Relaxed point defects in TlBiTe2 (R-3m)

Each is one defect in a periodic cell, named by the atoms that it adds and removes. Nearby atoms may have rearranged, and its site needn't be the most stable one. Unless it was free, the lattice is the bulk crystal's, which may come from another functional.

Te in place of one Bi atom (Bi22Te47Tl23, charge +1), relaxed in r2SCAN+rVV10:
92
Lattice="-13.5672 2.611 -7.8348 0 -2.611 -15.6696 -11.306 -11.7496 0" pbc="T T T"
Te -22.6 -10.439 -21.366
Te -15.82 -6.529 -21.373
Te -13.558 -2.608 -21.369
Bi -20.348 -9.144 -19.584
Bi -15.833 -9.138 -19.593
Bi -18.093 -5.224 -19.585
Bi -13.569 -5.227 -19.586
Bi -11.305 -1.307 -19.586
Te -20.354 -11.763 -17.8
Te -15.827 -11.76 -17.808
Te -18.093 -7.843 -17.807
Te -13.587 -7.847 -17.807
Te -15.841 -3.928 -17.803
Te -11.311 -3.927 -17.802
Te -6.805 -3.911 -17.778
Te -13.574 -0.009 -17.798
Tl -22.597 -10.441 -15.693
Tl -18.084 -10.443 -15.674
Tl -13.559 -10.443 -15.663
Tl -9.046 -10.448 -15.667
Tl -20.343 -6.525 -15.675
Tl -15.827 -6.531 -15.667
Tl -11.311 -6.533 -15.672
Tl -6.787 -6.533 -15.661
Tl -13.574 -2.628 -15.692
Tl -9.072 -2.6 -15.653
Tl -4.499 -2.626 -15.679
Tl -11.306 -14.349 -15.637
Te -6.765 -1.315 -13.555
Te -13.564 -13.048 -13.532
Te -20.336 -9.133 -13.542
Te -15.816 -9.136 -13.534
Te -11.287 -9.129 -13.526
Te -6.781 -9.137 -13.529
Te -18.076 -5.21 -13.53
Te -13.556 -5.218 -13.529
Te -9.044 -5.214 -13.528
Te -4.517 -5.214 -13.534
Te -15.771 -1.272 -13.491
Te -11.349 -1.284 -13.509
Bi -15.824 -11.751 -11.751
Bi -22.604 -7.816 -11.758
Bi -18.088 -7.838 -11.757
Bi -13.566 -7.838 -11.756
Bi -9.035 0 -11.758
Bi -11.305 -11.751 -11.747
Bi -9.037 -7.838 -11.744
Bi -15.836 -3.939 -11.74
Bi -11.298 -3.931 -11.742
Bi -6.78 -3.92 -11.745
Bi -2.259 -3.92 -11.749
Te -13.57 -0.004 -11.749
Te -18.113 -10.452 -9.973
Te -13.578 -10.448 -9.969
Te -9.054 -10.446 -9.964
Te -20.364 -6.545 -9.969
Te -15.834 -6.536 -9.958
Te -18.103 -2.621 -9.957
Te -13.574 -2.56 -9.985
Te -9.05 -2.614 -9.968
Te -4.533 -2.619 -9.966
Te -11.367 1.269 -10.006
Te -11.318 -6.548 -9.943
Te -6.769 -6.523 -9.948
Tl -2.271 -1.306 -7.857
Tl -20.384 -9.158 -7.839
Tl -15.835 -9.151 -7.832
Tl -11.309 -9.172 -7.82
Tl -18.098 -5.23 -7.828
Tl -13.563 -5.191 -7.847
Tl -9.039 -5.216 -7.835
Tl -4.494 -5.209 -7.823
Tl -15.842 -1.313 -7.805
Tl -11.29 -1.312 -7.807
Tl -6.781 -1.308 -7.833
Te -11.298 -11.803 -5.679
Te -18.101 -7.842 -5.718
Te -13.553 -7.815 -5.727
Te -9.037 -7.829 -5.706
Te -11.295 -3.92 -5.694
Te -6.764 -3.912 -5.693
Te -9.034 0.001 -5.698
Te -4.516 -0.001 -5.697
Bi -13.573 -10.433 -3.924
Bi -11.306 -6.53 -3.908
Bi -6.784 -6.529 -3.908
Bi -9.052 -2.616 -3.911
Bi -4.54 -2.615 -3.905
Bi -6.785 1.305 -3.921
Te -2.22 -1.332 -2.156
Te -11.314 -9.15 -2.135
Te -9.055 -5.232 -2.13

Bi in place of one Tl atom (Bi24Te46Tl22, charge +2), relaxed in r2SCAN+rVV10:
92
Lattice="-13.5672 2.611 -7.8348 0 -2.611 -15.6696 -11.306 -11.7496 0" pbc="T T T"
Te -22.674 -10.498 -21.52
Te -13.557 -2.524 -21.505
Te -15.828 -6.541 -21.384
Bi -15.828 -9.159 -19.617
Bi -20.291 -9.096 -19.577
Bi -13.591 -5.28 -19.581
Bi -18.09 -5.191 -19.634
Bi -11.299 -1.305 -19.625
Te -20.38 -11.747 -17.843
Te -15.853 -11.731 -17.793
Te -18.128 -7.836 -17.841
Te -13.599 -7.781 -17.818
Te -15.815 -3.904 -17.848
Te -11.335 -3.904 -17.839
Te -6.808 -3.911 -17.795
Te -13.564 0.001 -17.848
Tl -22.631 -10.441 -15.67
Tl -18.123 -10.426 -15.678
Tl -13.591 -10.392 -15.669
Tl -9.026 -10.397 -15.656
Tl -20.378 -6.534 -15.657
Tl -15.852 -6.503 -15.656
Tl -11.293 -6.5 -15.663
Tl -6.777 -6.515 -15.667
Tl -13.566 -2.582 -15.668
Tl -9.089 -2.602 -15.684
Tl -4.573 -2.584 -15.679
Bi -0.002 -2.61 -15.668
Te -13.481 -13.086 -13.678
Te -11.301 -9.114 -13.551
Te -4.52 -5.2 -13.554
Te -20.374 -9.145 -13.506
Te -15.846 -9.118 -13.547
Te -6.773 -9.121 -13.545
Te -18.1 -5.213 -13.531
Te -13.568 -5.205 -13.542
Te -9.039 -5.204 -13.533
Te -15.823 -1.29 -13.496
Te -11.315 -1.283 -13.484
Te -6.834 -1.285 -13.52
Bi -11.288 -11.743 -11.795
Bi -18.098 -7.811 -11.76
Bi -13.569 -7.821 -11.768
Bi -9.051 -7.828 -11.767
Bi -2.253 -3.901 -11.777
Bi -9.009 -0.047 -11.772
Bi -15.867 -11.703 -11.732
Bi -22.622 -7.852 -11.729
Bi -15.823 -3.921 -11.736
Bi -11.305 -3.929 -11.735
Bi -6.776 -3.939 -11.744
Bi -13.584 -0.007 -11.71
Te -18.04 -10.466 -9.984
Te -13.557 -10.469 -10.023
Te -9.051 -10.461 -10.008
Te -20.355 -6.553 -9.951
Te -15.833 -6.547 -9.969
Te -11.306 -6.545 -9.961
Te -6.773 -6.538 -9.972
Te -18.102 -2.63 -9.958
Te -13.573 -2.635 -9.953
Te -9.027 -2.631 -9.956
Te -4.499 -2.605 -9.999
Te -11.389 1.334 -9.831
Tl -20.301 -9.168 -7.825
Tl -11.307 -9.169 -7.837
Tl -15.782 -9.15 -7.82
Tl -13.581 -5.25 -7.84
Tl -18.097 -5.236 -7.836
Tl -9.022 -5.247 -7.848
Tl -4.496 -5.216 -7.847
Tl -15.849 -1.353 -7.847
Tl -11.283 -1.358 -7.835
Tl -6.75 -1.325 -7.826
Tl -2.242 -1.311 -7.836
Te -11.31 -11.753 -5.659
Te -18.065 -7.841 -5.708
Te -13.537 -7.847 -5.664
Te -9.058 -7.846 -5.656
Te -11.275 -3.97 -5.685
Te -6.745 -3.916 -5.662
Te -9.019 -0.02 -5.711
Te -4.491 -0.005 -5.662
Bi -13.573 -10.446 -3.878
Bi -6.784 -6.561 -3.869
Bi -11.282 -6.47 -3.923
Bi -4.582 -2.655 -3.927
Bi -9.044 -2.592 -3.887
Bi -6.783 1.304 -3.917
Te -9.046 -5.21 -2.119
Te -11.316 -9.228 -1.999
Te -2.199 -1.253 -1.984

Te in place of one Tl atom (Bi23Te47Tl22, charge +3), relaxed in r2SCAN+rVV10:
92
Lattice="-13.5672 2.611 -7.8348 0 -2.611 -15.6696 -11.306 -11.7496 0" pbc="T T T"
Te -22.715 -10.519 -21.582
Te -13.556 -2.468 -21.569
Te -15.822 -6.549 -21.39
Bi -18.102 -5.195 -19.665
Bi -15.825 -9.179 -19.631
Bi -20.271 -9.085 -19.58
Bi -13.614 -5.295 -19.579
Bi -11.296 -1.303 -19.638
Te -20.393 -11.745 -17.854
Te -15.821 -3.897 -17.878
Te -11.35 -3.896 -17.852
Te -13.567 0.001 -17.877
Te -15.863 -11.725 -17.787
Te -18.131 -7.833 -17.846
Te -13.607 -7.772 -17.816
Te -6.812 -3.904 -17.786
Te -11.313 -14.352 -15.667
Tl -22.651 -10.448 -15.673
Tl -18.143 -10.43 -15.682
Tl -13.608 -10.379 -15.671
Tl -9.023 -10.386 -15.686
Tl -11.288 -6.484 -15.655
Tl -6.794 -6.507 -15.667
Tl -13.58 -2.572 -15.682
Tl -9.109 -2.6 -15.694
Tl -4.578 -2.583 -15.673
Tl -20.38 -6.535 -15.647
Tl -15.853 -6.473 -15.635
Te -13.422 -13.111 -13.749
Te -15.854 -9.116 -13.563
Te -11.298 -9.112 -13.573
Te -6.777 -9.13 -13.564
Te -4.533 -5.193 -13.568
Te -20.394 -9.146 -13.498
Te -18.107 -5.2 -13.526
Te -13.569 -5.188 -13.541
Te -9.045 -5.192 -13.522
Te -15.827 -1.285 -13.489
Te -11.327 -1.284 -13.473
Te -6.838 -1.292 -13.519
Bi -11.278 -11.732 -11.801
Bi -18.1 -7.796 -11.776
Bi -13.569 -7.818 -11.786
Bi -9.052 -7.824 -11.788
Bi -2.256 -3.902 -11.8
Bi -9.009 -0.074 -11.796
Bi -15.879 -11.673 -11.708
Bi -22.617 -7.853 -11.709
Bi -6.776 -3.951 -11.731
Bi -15.823 -3.921 -11.721
Bi -11.308 -3.933 -11.721
Bi -13.592 -0.013 -11.701
Te -18.042 -10.457 -9.987
Te -13.551 -10.467 -10.035
Te -9.048 -10.463 -10.019
Te -15.831 -6.557 -9.987
Te -11.307 -6.561 -9.967
Te -6.769 -6.55 -9.982
Te -4.482 -2.603 -10.012
Te -20.342 -6.557 -9.94
Te -18.1 -2.621 -9.944
Te -13.576 -2.638 -9.934
Te -9.021 -2.633 -9.944
Te -11.441 1.359 -9.771
Tl -13.586 -5.266 -7.851
Tl -9.023 -5.276 -7.871
Tl -4.497 -5.211 -7.86
Tl -20.302 -9.165 -7.832
Tl -11.295 -9.177 -7.825
Tl -15.766 -9.147 -7.814
Tl -18.079 -5.243 -7.839
Tl -15.853 -1.365 -7.822
Tl -11.267 -1.363 -7.84
Tl -6.732 -1.319 -7.826
Tl -2.224 -1.305 -7.837
Te -13.524 -7.853 -5.654
Te -18.06 -7.846 -5.719
Te -11.267 -3.972 -5.69
Te -6.744 -3.917 -5.66
Te -9.012 -0.024 -5.721
Te -4.481 -0.005 -5.655
Te -11.309 -11.751 -5.633
Te -9.056 -7.849 -5.63
Bi -13.582 -10.448 -3.869
Bi -11.263 -6.447 -3.93
Bi -4.603 -2.665 -3.928
Bi -9.047 -2.568 -3.875
Bi -6.784 1.305 -3.919
Bi -6.776 -6.556 -3.844
Te -9.052 -5.201 -2.118
Te -11.321 -9.289 -1.934
Te -2.161 -1.229 -1.923

Tl in place of one Bi atom (Bi22Te46Tl24, charge -2), relaxed in r2SCAN+rVV10:
92
Lattice="-13.5672 2.611 -7.8348 0 -2.611 -15.6696 -11.306 -11.7496 0" pbc="T T T"
Te -22.605 -10.445 -21.381
Te -15.814 -6.516 -21.372
Te -13.556 -2.608 -21.369
Bi -20.358 -9.143 -19.584
Bi -15.823 -9.146 -19.581
Bi -18.082 -5.222 -19.587
Bi -13.565 -5.223 -19.58
Bi -11.301 -1.308 -19.585
Bi -6.779 -1.316 -19.571
Te -20.366 -11.754 -17.796
Te -15.85 -11.746 -17.785
Te -18.111 -7.837 -17.787
Te -13.566 -7.831 -17.782
Te -15.834 -3.92 -17.791
Te -11.322 -3.914 -17.791
Te -6.789 -3.947 -17.831
Te -13.577 -0.006 -17.801
Tl -18.094 -10.455 -15.659
Tl -13.577 -10.453 -15.677
Tl -9.043 -10.448 -15.673
Tl -20.359 -6.53 -15.657
Tl -15.832 -6.527 -15.662
Tl -11.293 -6.52 -15.66
Tl -6.777 -6.52 -15.675
Tl -9.016 -2.622 -15.671
Tl -4.551 -2.601 -15.663
Tl -22.648 -10.459 -15.607
Tl -13.558 -2.571 -15.603
Te -11.31 -9.143 -13.554
Te -6.762 -9.14 -13.55
Te -9.021 -5.226 -13.553
Te -15.923 -1.367 -13.623
Te -11.188 -1.348 -13.609
Te -13.553 -13.06 -13.547
Te -20.351 -9.141 -13.529
Te -15.821 -9.136 -13.537
Te -18.089 -5.244 -13.537
Te -13.56 -5.22 -13.543
Te -4.506 -5.223 -13.54
Te -6.776 -1.278 -13.5
Bi -11.308 -11.753 -11.758
Bi -9.049 -7.828 -11.757
Bi -15.802 -3.869 -11.755
Bi -11.328 -3.879 -11.761
Bi -6.786 -3.91 -11.763
Bi -2.264 -3.917 -11.753
Bi -15.831 -11.756 -11.742
Bi -22.636 -7.884 -11.744
Bi -18.094 -7.836 -11.733
Bi -13.563 -7.833 -11.734
Tl -13.566 -0.002 -11.75
Bi -9.09 -0.005 -11.741
Te -13.562 -10.457 -9.951
Te -9.06 -10.457 -9.965
Te -20.35 -6.51 -9.963
Te -15.84 -6.543 -9.972
Te -11.3 -6.524 -10.004
Te -6.815 -6.545 -9.984
Te -18.086 -2.611 -9.969
Te -9.062 -2.623 -9.958
Te -4.528 -2.624 -9.959
Te -18.073 -10.454 -9.95
Te -13.577 -2.74 -9.9
Te -11.21 1.364 -9.877
Tl -15.791 -1.292 -7.893
Tl -11.337 -1.289 -7.893
Tl -13.578 2.568 -7.898
Tl -20.326 -9.126 -7.843
Tl -15.819 -9.132 -7.838
Tl -11.301 -9.107 -7.835
Tl -13.568 -5.257 -7.831
Tl -18.08 -5.223 -7.844
Tl -9.052 -5.234 -7.829
Tl -4.548 -5.238 -7.821
Tl -6.781 -1.307 -7.833
Tl -2.228 -1.327 -7.769
Te -11.294 -11.624 -5.763
Te -18.057 -7.822 -5.684
Te -13.571 -7.838 -5.662
Te -9.03 -7.821 -5.692
Te -11.307 -3.908 -5.714
Te -6.8 -3.907 -5.714
Te -9.037 0.008 -5.706
Te -4.503 0.009 -5.704
Bi -13.544 -10.484 -3.905
Bi -11.309 -6.53 -3.93
Bi -6.777 -6.528 -3.932
Bi -9.042 -2.607 -3.921
Bi -4.478 -2.61 -3.923
Te -11.312 -9.145 -2.124
Te -9.049 -5.229 -2.128
Te -2.38 -1.263 -2.058

One Bi vacancy (Bi22Te46Tl23, charge -3), relaxed in r2SCAN+rVV10:
91
Lattice="-13.5672 2.611 -7.8348 0 -2.611 -15.6696 -11.306 -11.7496 0" pbc="T T T"
Te -22.61 -10.45 -21.382
Te -15.815 -6.518 -21.376
Te -13.561 -2.609 -21.367
Bi -15.835 -9.166 -19.604
Bi -20.363 -9.142 -19.584
Bi -18.079 -5.225 -19.586
Bi -13.568 -5.223 -19.577
Bi -11.306 -1.313 -19.584
Bi -6.783 -1.323 -19.56
Te -20.371 -11.752 -17.792
Te -15.847 -11.748 -17.787
Te -18.112 -7.838 -17.79
Te -13.573 -7.833 -17.79
Te -15.829 -3.913 -17.789
Te -11.318 -3.912 -17.79
Te -6.799 -3.946 -17.825
Te -13.573 -0.004 -17.803
Tl -18.085 -10.456 -15.66
Tl -13.577 -10.453 -15.673
Tl -9.04 -10.447 -15.674
Tl -15.839 -6.527 -15.66
Tl -11.297 -6.523 -15.663
Tl -6.792 -6.52 -15.674
Tl -4.487 -2.659 -15.746
Tl -22.66 -10.464 -15.583
Tl -20.349 -6.511 -15.65
Tl -13.557 -2.557 -15.581
Tl -9.084 -2.569 -15.591
Te -9.027 -5.226 -13.55
Te -13.56 -13.066 -13.547
Te -20.356 -9.139 -13.536
Te -15.826 -9.136 -13.531
Te -11.305 -9.141 -13.547
Te -6.767 -9.142 -13.543
Te -18.089 -5.233 -13.528
Te -13.562 -5.218 -13.543
Te -4.503 -5.225 -13.541
Te -15.815 -1.295 -13.524
Te -11.297 -1.299 -13.539
Te -6.771 -1.281 -13.507
Bi -11.307 -11.752 -11.759
Bi -22.673 -7.944 -11.757
Bi -6.787 -3.902 -11.774
Bi -2.261 -3.912 -11.751
Bi -11.352 -3.835 -11.764
Bi -9.138 -0.009 -11.751
Bi -15.846 -11.753 -11.745
Bi -18.092 -7.825 -11.728
Bi -13.555 -7.825 -11.718
Bi -9.043 -7.809 -11.732
Bi -15.768 -3.809 -11.743
Te -18.077 -10.455 -9.955
Te -13.562 -10.462 -9.951
Te -9.059 -10.455 -9.962
Te -20.354 -6.517 -9.971
Te -15.832 -6.538 -9.969
Te -11.296 -6.522 -9.998
Te -6.791 -6.529 -9.976
Te -18.088 -2.612 -9.966
Te -13.573 -2.611 -9.974
Te -9.06 -2.615 -9.963
Te -4.522 -2.615 -9.959
Te -11.321 1.293 -9.977
Tl -20.416 -9.181 -7.936
Tl -13.564 -5.172 -7.903
Tl -15.786 -1.286 -7.918
Tl -11.354 -1.285 -7.908
Tl -13.58 2.554 -7.916
Tl -11.31 -9.188 -7.761
Tl -15.834 -9.125 -7.846
Tl -18.094 -5.242 -7.848
Tl -9.039 -5.24 -7.819
Tl -6.782 -1.307 -7.833
Tl -2.216 -1.332 -7.754
Tl -4.457 -5.183 -7.731
Te -11.305 -11.751 -5.692
Te -18.083 -7.839 -5.691
Te -13.578 -7.84 -5.665
Te -9.042 -7.825 -5.695
Te -11.311 -3.906 -5.712
Te -6.796 -3.909 -5.71
Te -9.047 0.001 -5.707
Te -4.51 0.001 -5.701
Bi -13.525 -10.527 -3.904
Bi -11.321 -6.54 -3.946
Bi -6.784 -6.538 -3.937
Bi -9.028 -2.611 -3.919
Bi -4.433 -2.604 -3.913
Te -11.312 -9.149 -2.124
Te -9.053 -5.229 -2.135
Te -2.268 -1.311 -2.132

Bi in place of one Te atom (Bi24Te45Tl23, charge -1), relaxed in r2SCAN+rVV10:
92
Lattice="-13.5672 2.611 -7.8348 0 -2.611 -15.6696 -11.306 -11.7496 0" pbc="T T T"
Tl -13.564 -0.001 -23.485
Te -15.818 -6.527 -21.378
Te -13.556 -2.595 -21.354
Te -22.611 -10.451 -21.35
Bi -20.361 -9.148 -19.586
Bi -15.831 -9.142 -19.575
Bi -18.089 -5.198 -19.61
Bi -13.56 -5.212 -19.596
Bi -11.395 -1.266 -19.48
Te -20.357 -11.761 -17.794
Te -15.834 -11.758 -17.792
Te -18.097 -7.836 -17.803
Te -13.574 -7.836 -17.804
Te -15.833 -3.931 -17.806
Te -11.309 -3.938 -17.797
Te -6.794 -3.921 -17.801
Bi -13.582 -0.009 -17.64
Tl -18.087 -10.439 -15.679
Tl -13.556 -10.445 -15.654
Tl -20.342 -6.525 -15.679
Tl -15.825 -6.528 -15.673
Tl -11.298 -6.55 -15.656
Tl -6.775 -6.522 -15.652
Tl -9.046 -2.616 -15.669
Tl -4.513 -2.623 -15.65
Tl -22.582 -10.426 -15.645
Tl -9.059 -10.448 -15.646
Tl -13.565 -2.651 -15.64
Te -11.302 -9.104 -13.554
Te -4.55 -5.24 -13.569
Te -13.548 -13.053 -13.522
Te -6.781 -9.152 -13.547
Te -20.33 -9.127 -13.53
Te -15.816 -9.133 -13.537
Te -18.073 -5.213 -13.535
Te -13.556 -5.205 -13.544
Te -9.047 -5.209 -13.546
Te -15.814 -1.305 -13.528
Te -11.29 -1.296 -13.531
Te -6.771 -1.296 -13.544
Bi -15.82 -11.755 -11.753
Bi -13.542 -7.845 -11.774
Bi -9.059 -7.849 -11.781
Bi -6.758 -3.931 -11.776
Bi -11.31 -11.852 -11.654
Bi -22.607 -7.83 -11.746
Bi -18.077 -7.828 -11.739
Bi -15.821 -3.922 -11.74
Bi -11.296 -3.918 -11.748
Bi -2.177 -3.861 -11.651
Bi -13.565 -0.002 -11.746
Bi -9.034 -0.004 -11.742
Te -18.092 -10.446 -9.963
Te -13.576 -10.449 -9.966
Te -9.049 -10.441 -9.961
Te -20.359 -6.531 -9.959
Te -15.83 -6.532 -9.957
Te -11.309 -6.538 -9.967
Te -6.786 -6.533 -9.976
Te -18.093 -2.612 -9.962
Te -13.572 -2.612 -9.955
Te -9.05 -2.619 -9.97
Te -4.541 -2.616 -9.966
Te -11.312 1.303 -9.962
Tl -4.516 -5.223 -7.851
Tl -20.358 -9.15 -7.812
Tl -15.825 -9.135 -7.833
Tl -11.307 -9.142 -7.838
Tl -18.086 -5.227 -7.834
Tl -13.564 -5.224 -7.835
Tl -9.031 -5.223 -7.845
Tl -15.828 -1.289 -7.81
Tl -11.293 -1.289 -7.812
Tl -6.799 -1.298 -7.825
Tl -2.291 -1.291 -7.806
Te -11.295 -11.742 -5.699
Te -18.08 -7.828 -5.703
Te -13.554 -7.826 -5.701
Te -9.031 -7.83 -5.708
Te -11.288 -3.916 -5.715
Te -6.76 -3.922 -5.711
Te -8.999 -0.009 -5.721
Te -4.499 0.006 -5.711
Bi -13.573 -10.437 -3.911
Bi -11.291 -6.517 -3.907
Bi -6.782 -6.522 -3.91
Bi -9.042 -2.589 -3.932
Bi -4.524 -2.609 -3.92
Bi -6.804 1.293 -3.932
Te -11.312 -9.145 -2.129
Te -9.048 -5.228 -2.137
Te -2.27 -1.309 -2.129
